Relaxed structures from a DFT study of the etch step *AuCl + *Cl → AuCl2(g) (the Au is an adatom, and takes Cl from the terrace) on Au(111) with 5.2 Cl per nm² on its terrace

They can include metastable forms and reference structures, such as a clean host or a free molecule. Learned potentials proposed many of the starting structures, and made any amorphous part.

A slab (Au65Cl7), relaxed in r2SCAN+rVV10 with the first 32 atoms held:
72
Lattice="11.5975 0 0 -5.7987 10.0437 0 0 0 25" pbc="T T F"
Au 0 1.674 6
Au 2.899 1.674 6
Au 5.799 1.674 6
Au 8.698 1.674 6
Au -1.45 4.185 6
Au 1.45 4.185 6
Au 4.349 4.185 6
Au 7.248 4.185 6
Au -2.899 6.696 6
Au 0 6.696 6
Au 2.899 6.696 6
Au 5.799 6.696 6
Au -4.349 9.207 6
Au -1.45 9.207 6
Au 1.45 9.207 6
Au 4.349 9.207 6
Au 1.45 0.837 8.367
Au 4.349 0.837 8.367
Au 7.248 0.837 8.367
Au 10.148 0.837 8.367
Au 0 3.348 8.367
Au 2.899 3.348 8.367
Au 5.799 3.348 8.367
Au 8.698 3.348 8.367
Au -1.45 5.859 8.367
Au 1.45 5.859 8.367
Au 4.349 5.859 8.367
Au 7.248 5.859 8.367
Au -2.899 8.37 8.367
Au 0 8.37 8.367
Au 2.899 8.37 8.367
Au 5.799 8.37 8.367
Au 1.423 2.496 10.683
Au 4.359 2.493 10.714
Au 7.247 2.525 10.724
Au 10.134 2.49 10.737
Au -0.012 5.003 10.733
Au 2.89 5.033 10.709
Au 5.784 5.011 10.714
Au -1.465 7.525 10.712
Au 1.447 7.525 10.705
Au 4.361 7.53 10.725
Au 7.237 7.522 10.716
Au -2.907 10.026 10.723
Au 0 10.039 10.708
Au 2.905 10.03 10.706
Au 0.001 0.005 10.817
Au -2.882 5.016 10.785
Au 8.73 1.666 13.037
Au -0.016 6.548 13.045
Au 5.754 6.701 13.026
Au 1.496 9.198 12.991
Au -1.528 9.256 13.035
Au 2.837 1.631 13.058
Au 5.662 1.689 13.085
Au 1.416 4.139 13.051
Au 7.238 4.118 13.07
Au 4.307 4.162 13.052
Au 2.847 6.588 13.078
Au -2.901 6.653 13.095
Au -4.415 9.22 13.132
Au 4.353 9.226 13.131
Au 0.009 1.634 13.164
Au -1.529 4.191 13.159
Cl -0.067 8.223 14.927
Cl 7.225 1.424 15.061
Cl 6.112 5.091 15.083
Cl 3.591 7.895 15.129
Cl -3.587 8.036 15.148
Cl -0.783 2.949 15.217
Au 2.851 3.294 15.166
Cl 2.971 3.287 17.402

A slab (Au65Cl7), relaxed in r2SCAN+rVV10 with the first 32 atoms held:
72
Lattice="11.5975 0 0 -5.7987 10.0437 0 0 0 25" pbc="T T F"
Au 0 1.674 6
Au 2.899 1.674 6
Au 5.799 1.674 6
Au 8.698 1.674 6
Au -1.45 4.185 6
Au 1.45 4.185 6
Au 4.349 4.185 6
Au 7.248 4.185 6
Au -2.899 6.696 6
Au 0 6.696 6
Au 2.899 6.696 6
Au 5.799 6.696 6
Au -4.349 9.207 6
Au -1.45 9.207 6
Au 1.45 9.207 6
Au 4.349 9.207 6
Au 1.45 0.837 8.367
Au 4.349 0.837 8.367
Au 7.248 0.837 8.367
Au 10.148 0.837 8.367
Au 0 3.348 8.367
Au 2.899 3.348 8.367
Au 5.799 3.348 8.367
Au 8.698 3.348 8.367
Au -1.45 5.859 8.367
Au 1.45 5.859 8.367
Au 4.349 5.859 8.367
Au 7.248 5.859 8.367
Au -2.899 8.37 8.367
Au 0 8.37 8.367
Au 2.899 8.37 8.367
Au 5.799 8.37 8.367
Au 2.918 0.001 10.711
Au 8.703 0.026 10.732
Au 1.447 2.493 10.698
Au 4.346 2.5 10.715
Au 7.228 2.503 10.727
Au -2.897 5.025 10.716
Au -0.003 5.02 10.703
Au 2.906 5.032 10.676
Au 5.829 5.021 10.734
Au -4.353 7.544 10.729
Au 1.439 7.524 10.742
Au 4.356 7.526 10.738
Au 0.028 10.019 10.735
Au 5.779 10.034 10.732
Au -1.441 2.528 10.76
Au -1.458 7.529 10.774
Au 1.471 4.163 13.014
Au -4.317 9.175 13.021
Au 8.701 1.623 13.078
Au 2.95 1.729 13.062
Au 5.811 1.724 13.062
Au -0.065 1.769 13.1
Au -1.441 4.206 13.068
Au 4.367 4.178 13.073
Au 7.182 4.241 13.074
Au 2.911 6.63 13.077
Au -2.879 6.684 13.077
Au 0.099 6.741 13.131
Au 5.7 6.718 13.131
Au -1.478 9.145 13.1
Au 1.418 9.227 13.063
Au 4.45 9.256 13.082
Cl 1.346 0.879 15.025
Cl 5.084 0.389 15.124
Cl 8.059 2.987 15.101
Cl 7.215 6.902 15.144
Cl 2.975 8.877 15.089
Au 2.889 4.923 15.188
Cl -0.718 5.516 15.161
Cl 2.831 4.748 17.419

A slab (Au65Cl7), relaxed in r2SCAN+rVV10 with the first 32 atoms held:
72
Lattice="11.5975 0 0 -5.7987 10.0437 0 0 0 25" pbc="T T F"
Au 0 1.674 6
Au 2.899 1.674 6
Au 5.799 1.674 6
Au 8.698 1.674 6
Au -1.45 4.185 6
Au 1.45 4.185 6
Au 4.349 4.185 6
Au 7.248 4.185 6
Au -2.899 6.696 6
Au 0 6.696 6
Au 2.899 6.696 6
Au 5.799 6.696 6
Au -4.349 9.207 6
Au -1.45 9.207 6
Au 1.45 9.207 6
Au 4.349 9.207 6
Au 1.45 0.837 8.367
Au 4.349 0.837 8.367
Au 7.248 0.837 8.367
Au 10.148 0.837 8.367
Au 0 3.348 8.367
Au 2.899 3.348 8.367
Au 5.799 3.348 8.367
Au 8.698 3.348 8.367
Au -1.45 5.859 8.367
Au 1.45 5.859 8.367
Au 4.349 5.859 8.367
Au 7.248 5.859 8.367
Au -2.899 8.37 8.367
Au 0 8.37 8.367
Au 2.899 8.37 8.367
Au 5.799 8.37 8.367
Au 2.894 0.009 10.707
Au -1.454 2.522 10.734
Au 1.416 2.489 10.709
Au 4.39 2.487 10.712
Au 0.016 5.019 10.708
Au 5.794 5.012 10.707
Au 8.69 5.024 10.709
Au 2.899 5.064 10.708
Au -4.342 7.539 10.707
Au -1.445 7.524 10.705
Au 4.366 7.529 10.736
Au -0.007 10.038 10.739
Au 2.901 10.041 10.706
Au 7.262 2.503 10.78
Au 1.449 7.55 10.776
Au 5.787 10.038 10.78
Au 2.897 1.649 13.035
Au -1.452 4.147 13.033
Au 1.439 4.191 13.035
Au 4.369 4.19 13.03
Au -2.895 6.686 13.01
Au 5.781 6.717 13.028
Au -1.413 9.217 13.022
Au 8.673 1.665 13.078
Au 7.27 4.107 13.1
Au 2.898 6.574 13.148
Au 0.056 6.742 13.096
Au -4.421 9.23 13.1
Au 1.469 9.183 13.078
Au 4.36 9.232 13.076
Au 0.108 1.724 13.159
Au 5.696 1.741 13.168
Cl 6.503 0.424 15.146
Cl 10.169 1.682 15.149
Au 2.906 3.343 15.132
Cl 6.751 5.545 15.091
Cl -0.935 5.579 15.093
Cl 3.619 7.928 15.144
Cl -2.903 8.845 15.072
Cl 2.934 3.335 17.37

A slab (Au65Cl7), relaxed in r2SCAN+rVV10 with the first 32 atoms held:
72
Lattice="11.5975 0 0 -5.7987 10.0437 0 0 0 25" pbc="T T F"
Au 0 1.674 6
Au 2.899 1.674 6
Au 5.799 1.674 6
Au 8.698 1.674 6
Au -1.45 4.185 6
Au 1.45 4.185 6
Au 4.349 4.185 6
Au 7.248 4.185 6
Au -2.899 6.696 6
Au 0 6.696 6
Au 2.899 6.696 6
Au 5.799 6.696 6
Au -4.349 9.207 6
Au -1.45 9.207 6
Au 1.45 9.207 6
Au 4.349 9.207 6
Au 1.45 0.837 8.367
Au 4.349 0.837 8.367
Au 7.248 0.837 8.367
Au 10.148 0.837 8.367
Au 0 3.348 8.367
Au 2.899 3.348 8.367
Au 5.799 3.348 8.367
Au 8.698 3.348 8.367
Au -1.45 5.859 8.367
Au 1.45 5.859 8.367
Au 4.349 5.859 8.367
Au 7.248 5.859 8.367
Au -2.899 8.37 8.367
Au 0 8.37 8.367
Au 2.899 8.37 8.367
Au 5.799 8.37 8.367
Au 2.895 0.011 10.708
Au -1.449 2.522 10.737
Au 1.419 2.489 10.711
Au 4.389 2.49 10.712
Au 0.016 5.023 10.708
Au 5.795 5.011 10.707
Au 8.693 5.021 10.707
Au 2.899 5.061 10.71
Au -4.342 7.54 10.707
Au -1.444 7.526 10.707
Au 4.363 7.527 10.736
Au -0.007 10.037 10.739
Au 2.903 10.042 10.709
Au 7.265 2.502 10.78
Au 1.451 7.55 10.779
Au 5.79 10.035 10.779
Au 2.9 1.658 13.038
Au -1.453 4.154 13.03
Au 1.437 4.194 13.033
Au 4.371 4.193 13.035
Au -2.891 6.695 13.01
Au 5.772 6.716 13.026
Au -1.415 9.219 13.027
Au 8.672 1.671 13.081
Au 7.267 4.11 13.096
Au 0.055 6.745 13.098
Au -4.416 9.228 13.1
Au 1.472 9.182 13.08
Au 4.364 9.235 13.079
Au 0.11 1.724 13.156
Au 5.7 1.74 13.16
Au 2.894 6.577 13.152
Cl 6.51 0.42 15.144
Cl 10.165 1.691 15.145
Au 2.904 3.351 15.136
Cl -0.927 5.58 15.093
Cl 6.826 5.592 15.076
Cl 3.644 7.925 15.144
Cl -2.906 8.915 15.086
Cl 2.911 3.383 17.373

A slab (Au64Cl5), relaxed in r2SCAN+rVV10 with the first 32 atoms held:
69
Lattice="11.5975 0 0 -5.7987 10.0437 0 0 0 25" pbc="T T F"
Au 0 1.674 6
Au 2.899 1.674 6
Au 5.799 1.674 6
Au 8.698 1.674 6
Au -1.45 4.185 6
Au 1.45 4.185 6
Au 4.349 4.185 6
Au 7.248 4.185 6
Au -2.899 6.696 6
Au 0 6.696 6
Au 2.899 6.696 6
Au 5.799 6.696 6
Au -4.349 9.207 6
Au -1.45 9.207 6
Au 1.45 9.207 6
Au 4.349 9.207 6
Au 1.45 0.837 8.367
Au 4.349 0.837 8.367
Au 7.248 0.837 8.367
Au 10.148 0.837 8.367
Au 0 3.348 8.367
Au 2.899 3.348 8.367
Au 5.799 3.348 8.367
Au 8.698 3.348 8.367
Au -1.45 5.859 8.367
Au 1.45 5.859 8.367
Au 4.349 5.859 8.367
Au 7.248 5.859 8.367
Au -2.899 8.37 8.367
Au 0 8.37 8.367
Au 2.899 8.37 8.367
Au 5.799 8.37 8.367
Au 0.002 0.006 10.726
Au 5.799 0.003 10.729
Au 1.465 2.509 10.747
Au 4.349 2.494 10.718
Au 7.234 2.522 10.728
Au 10.14 2.503 10.722
Au -2.881 5.011 10.73
Au 0.003 5.014 10.696
Au 2.877 5.015 10.696
Au 5.8 5.033 10.713
Au 4.356 7.527 10.698
Au 7.254 7.512 10.721
Au 1.446 7.551 10.705
Au -2.903 10.04 10.736
Au 2.894 10.036 10.735
Au -1.465 7.541 10.757
Au 8.788 1.755 13.046
Au -1.452 4.247 13.037
Au -4.278 9.177 13.022
Au 0.015 1.522 13.068
Au 5.675 1.73 13.062
Au 2.834 1.758 13.112
Au 7.185 4.122 13.077
Au 4.309 4.209 13.084
Au 1.512 4.255 13.118
Au 0.03 6.647 13.095
Au 5.758 6.606 13.061
Au -2.843 6.735 13.112
Au 2.899 6.667 13.083
Au -1.386 9.148 13.111
Au 1.416 9.055 13.101
Au 4.207 9.205 13.06
Cl 7.285 0.903 14.972
Cl -0.102 3.141 15.048
Cl 5.697 8.423 15.015
Cl 8.026 5.346 15.146
Cl 3.428 0.343 15.151

A slab (Au64Cl5), relaxed in r2SCAN+rVV10 with the first 32 atoms held:
69
Lattice="11.5975 0 0 -5.7987 10.0437 0 0 0 25" pbc="T T F"
Au 0 1.674 6
Au 2.899 1.674 6
Au 5.799 1.674 6
Au 8.698 1.674 6
Au -1.45 4.185 6
Au 1.45 4.185 6
Au 4.349 4.185 6
Au 7.248 4.185 6
Au -2.899 6.696 6
Au 0 6.696 6
Au 2.899 6.696 6
Au 5.799 6.696 6
Au -4.349 9.207 6
Au -1.45 9.207 6
Au 1.45 9.207 6
Au 4.349 9.207 6
Au 1.45 0.837 8.367
Au 4.349 0.837 8.367
Au 7.248 0.837 8.367
Au 10.148 0.837 8.367
Au 0 3.348 8.367
Au 2.899 3.348 8.367
Au 5.799 3.348 8.367
Au 8.698 3.348 8.367
Au -1.45 5.859 8.367
Au 1.45 5.859 8.367
Au 4.349 5.859 8.367
Au 7.248 5.859 8.367
Au -2.899 8.37 8.367
Au 0 8.37 8.367
Au 2.899 8.37 8.367
Au 5.799 8.37 8.367
Au 2.886 0.025 10.699
Au 5.815 0.005 10.717
Au 1.458 2.513 10.7
Au 4.359 2.494 10.744
Au -2.896 5.029 10.725
Au 0.006 5.006 10.729
Au 2.899 5.032 10.723
Au 5.784 5.016 10.724
Au -4.341 7.527 10.718
Au -1.46 7.528 10.69
Au 1.442 7.537 10.723
Au 4.365 7.538 10.74
Au 2.896 10.041 10.725
Au 5.783 10.04 10.704
Au 7.248 2.527 10.751
Au 10.126 2.511 10.753
Au 4.422 4.205 13.045
Au 7.289 4.172 13.047
Au 2.892 6.573 13.049
Au 0.042 6.782 13.039
Au 2.86 1.585 13.117
Au 8.759 1.646 13.113
Au 0.04 1.671 13.092
Au 5.684 1.682 13.118
Au -1.472 4.089 13.097
Au 1.333 4.193 13.06
Au -2.956 6.79 13.06
Au 5.746 6.809 13.093
Au -4.34 9.238 13.11
Au -1.5 9.211 13.06
Au 1.34 9.276 13.06
Au 4.451 9.3 13.091
Cl 2.851 3.524 15.05
Cl -1.35 5.846 15.028
Cl 2.865 8.274 14.978
Cl 6.462 5.497 15.122
Cl 7.209 1.747 15.153

A slab (Au64Cl5), relaxed in r2SCAN+rVV10 with the first 32 atoms held:
69
Lattice="11.5975 0 0 -5.7987 10.0437 0 0 0 25" pbc="T T F"
Au 0 1.674 6
Au 2.899 1.674 6
Au 5.799 1.674 6
Au 8.698 1.674 6
Au -1.45 4.185 6
Au 1.45 4.185 6
Au 4.349 4.185 6
Au 7.248 4.185 6
Au -2.899 6.696 6
Au 0 6.696 6
Au 2.899 6.696 6
Au 5.799 6.696 6
Au -4.349 9.207 6
Au -1.45 9.207 6
Au 1.45 9.207 6
Au 4.349 9.207 6
Au 1.45 0.837 8.367
Au 4.349 0.837 8.367
Au 7.248 0.837 8.367
Au 10.148 0.837 8.367
Au 0 3.348 8.367
Au 2.899 3.348 8.367
Au 5.799 3.348 8.367
Au 8.698 3.348 8.367
Au -1.45 5.859 8.367
Au 1.45 5.859 8.367
Au 4.349 5.859 8.367
Au 7.248 5.859 8.367
Au -2.899 8.37 8.367
Au 0 8.37 8.367
Au 2.899 8.37 8.367
Au 5.799 8.37 8.367
Au 8.705 0.006 10.724
Au -1.439 2.495 10.709
Au 1.445 2.517 10.727
Au 4.349 2.532 10.715
Au 7.251 2.496 10.692
Au -2.888 5.046 10.735
Au 0.001 5.022 10.726
Au 2.902 5.031 10.718
Au 5.796 5.025 10.702
Au -1.462 7.548 10.74
Au 1.454 7.543 10.715
Au 4.347 7.539 10.718
Au 7.241 7.536 10.741
Au -2.898 10.039 10.692
Au -0.004 10.023 10.748
Au 5.802 10.034 10.767
Au 8.635 1.689 13.045
Au 7.234 4.131 13.039
Au -1.416 4.203 13.048
Au 2.951 6.722 13.001
Au -0.107 6.79 13.033
Au 0.066 1.656 13.122
Au 2.936 1.651 13.09
Au 5.798 1.705 13.119
Au 1.49 4.06 13.069
Au 4.35 4.097 13.095
Au -2.929 6.55 13.126
Au 5.865 6.737 13.054
Au -4.35 9.265 13.114
Au -1.417 9.312 13.12
Au 1.382 9.261 13.101
Au 4.425 9.257 13.104
Cl 1.256 5.795 14.957
Cl -1.443 2.615 15.103
Cl 5.064 5.535 15.126
Cl -2.879 8.209 15.095
Cl 2.923 9.062 15.126

A slab (Au65Cl7), relaxed in r2SCAN+rVV10 with the first 32 atoms held:
72
Lattice="11.5975 0 0 -5.7987 10.0437 0 0 0 25" pbc="T T F"
Au 0 1.674 6
Au 2.899 1.674 6
Au 5.799 1.674 6
Au 8.698 1.674 6
Au -1.45 4.185 6
Au 1.45 4.185 6
Au 4.349 4.185 6
Au 7.248 4.185 6
Au -2.899 6.696 6
Au 0 6.696 6
Au 2.899 6.696 6
Au 5.799 6.696 6
Au -4.349 9.207 6
Au -1.45 9.207 6
Au 1.45 9.207 6
Au 4.349 9.207 6
Au 1.45 0.837 8.367
Au 4.349 0.837 8.367
Au 7.248 0.837 8.367
Au 10.148 0.837 8.367
Au 0 3.348 8.367
Au 2.899 3.348 8.367
Au 5.799 3.348 8.367
Au 8.698 3.348 8.367
Au -1.45 5.859 8.367
Au 1.45 5.859 8.367
Au 4.349 5.859 8.367
Au 7.248 5.859 8.367
Au -2.899 8.37 8.367
Au 0 8.37 8.367
Au 2.899 8.37 8.367
Au 5.799 8.37 8.367
Au 0.002 0.008 10.722
Au 2.891 0.009 10.712
Au 5.804 0.011 10.726
Au 8.707 0.005 10.729
Au 1.452 2.524 10.71
Au 7.244 2.523 10.709
Au -0.029 5.007 10.737
Au 2.911 5.01 10.69
Au 8.695 5.024 10.726
Au -1.439 7.531 10.717
Au 4.342 7.524 10.706
Au 7.237 7.539 10.709
Au 1.447 7.555 10.723
Au 4.345 2.498 10.772
Au 10.146 2.506 10.758
Au 5.813 5.029 10.778
Au 1.452 4.208 13.045
Au -2.916 6.639 13.008
Au 2.902 6.682 13.029
Au -4.432 9.269 13.021
Au -1.358 9.287 13.029
Au -0.064 1.719 13.105
Au 2.916 1.688 13.104
Au 8.718 1.73 13.065
Au 5.741 1.755 13.101
Au -1.376 4.217 13.149
Au 4.31 4.214 13.107
Au 7.177 4.194 13.108
Au -0.029 6.703 13.079
Au 5.804 6.685 13.101
Au 1.46 9.093 13.101
Au 4.27 9.263 13.064
Cl -2.837 8.403 14.952
Cl 7.176 0.765 15.05
Cl 1.387 1.79 15.18
Cl 8.659 4.291 15.175
Cl 5 8.034 15.151
Au 2.269 5.442 15.522
Cl 4.244 4.285 15.693
Cl 0.304 6.607 15.657

A slab (Au65Cl7), relaxed in r2SCAN+rVV10 with the first 32 atoms held:
72
Lattice="11.5975 0 0 -5.7987 10.0437 0 0 0 25" pbc="T T F"
Au 0 1.674 6
Au 2.899 1.674 6
Au 5.799 1.674 6
Au 8.698 1.674 6
Au -1.45 4.185 6
Au 1.45 4.185 6
Au 4.349 4.185 6
Au 7.248 4.185 6
Au -2.899 6.696 6
Au 0 6.696 6
Au 2.899 6.696 6
Au 5.799 6.696 6
Au -4.349 9.207 6
Au -1.45 9.207 6
Au 1.45 9.207 6
Au 4.349 9.207 6
Au 1.45 0.837 8.367
Au 4.349 0.837 8.367
Au 7.248 0.837 8.367
Au 10.148 0.837 8.367
Au 0 3.348 8.367
Au 2.899 3.348 8.367
Au 5.799 3.348 8.367
Au 8.698 3.348 8.367
Au -1.45 5.859 8.367
Au 1.45 5.859 8.367
Au 4.349 5.859 8.367
Au 7.248 5.859 8.367
Au -2.899 8.37 8.367
Au 0 8.37 8.367
Au 2.899 8.37 8.367
Au 5.799 8.37 8.367
Au 0.014 0.007 10.73
Au 1.467 2.504 10.739
Au 4.359 2.499 10.722
Au 10.13 2.488 10.734
Au -2.869 4.995 10.736
Au 0.007 5.017 10.711
Au 2.904 5.002 10.694
Au 5.819 5.018 10.736
Au -4.331 7.504 10.713
Au 1.441 7.546 10.727
Au 4.366 7.514 10.697
Au -2.89 10.033 10.725
Au 0.009 10.037 10.71
Au 2.915 10.025 10.722
Au 7.245 2.51 10.754
Au -1.46 7.523 10.772
Au 2.952 6.68 13.029
Au -4.215 9.197 13.041
Au 4.286 9.173 13.027
Au 0.018 1.519 13.081
Au 2.827 1.731 13.088
Au 5.842 1.659 13.063
Au 8.757 1.69 13.094
Au 4.368 4.134 13.075
Au 7.243 4.088 13.129
Au -1.432 4.181 13.055
Au 1.509 4.207 13.07
Au 0.038 6.62 13.097
Au 5.807 6.584 13.057
Au -2.867 6.693 13.11
Au -1.387 9.094 13.09
Au 1.434 9.105 13.088
Cl 4.226 0.737 15.043
Cl 5.834 8.384 15
Cl 8.014 0.382 15.145
Cl -0.286 2.972 15.11
Cl 8.113 5.322 15.172
Au 2.257 5.598 15.536
Cl 4.238 4.463 15.663
Cl 0.282 6.751 15.683

A slab (Au65Cl7), relaxed in r2SCAN+rVV10 with the first 32 atoms held:
72
Lattice="11.5975 0 0 -5.7987 10.0437 0 0 0 25" pbc="T T F"
Au 0 1.674 6
Au 2.899 1.674 6
Au 5.799 1.674 6
Au 8.698 1.674 6
Au -1.45 4.185 6
Au 1.45 4.185 6
Au 4.349 4.185 6
Au 7.248 4.185 6
Au -2.899 6.696 6
Au 0 6.696 6
Au 2.899 6.696 6
Au 5.799 6.696 6
Au -4.349 9.207 6
Au -1.45 9.207 6
Au 1.45 9.207 6
Au 4.349 9.207 6
Au 1.45 0.837 8.367
Au 4.349 0.837 8.367
Au 7.248 0.837 8.367
Au 10.148 0.837 8.367
Au 0 3.348 8.367
Au 2.899 3.348 8.367
Au 5.799 3.348 8.367
Au 8.698 3.348 8.367
Au -1.45 5.859 8.367
Au 1.45 5.859 8.367
Au 4.349 5.859 8.367
Au 7.248 5.859 8.367
Au -2.899 8.37 8.367
Au 0 8.37 8.367
Au 2.899 8.37 8.367
Au 5.799 8.37 8.367
Au 2.907 0.003 10.7
Au -1.448 2.513 10.712
Au 1.458 2.507 10.716
Au 4.353 2.506 10.736
Au 7.245 2.52 10.702
Au -2.886 5.021 10.747
Au -0.004 5.032 10.708
Au 2.904 5.032 10.687
Au 5.804 5.029 10.727
Au -4.345 7.546 10.719
Au 1.452 7.545 10.708
Au 4.369 7.53 10.741
Au 2.903 10.042 10.714
Au 11.589 0.011 10.776
Au -1.472 7.539 10.755
Au 0.017 10.037 10.757
Au 8.735 1.676 13.004
Au 1.456 4.202 13.021
Au 7.229 4.211 13.037
Au 2.892 6.695 13.043
Au 0.043 1.659 13.101
Au 5.73 1.681 13.092
Au 2.888 1.757 13.086
Au -1.496 4.247 13.091
Au 4.356 4.214 13.075
Au 0.032 6.714 13.065
Au 5.717 6.746 13.106
Au -2.821 6.757 13.106
Au -4.344 9.197 13.057
Au -1.414 9.225 13.099
Au 1.399 9.254 13.112
Au 4.407 9.255 13.12
Cl 2.902 0.081 15.12
Cl 7.21 2.439 15.066
Cl 7.263 6.429 15.119
Cl -0.639 2.964 15.151
Cl 2.949 9.002 15.159
Au 2.051 5.463 15.505
Cl 0.072 6.623 15.647
Cl 4.011 4.294 15.652
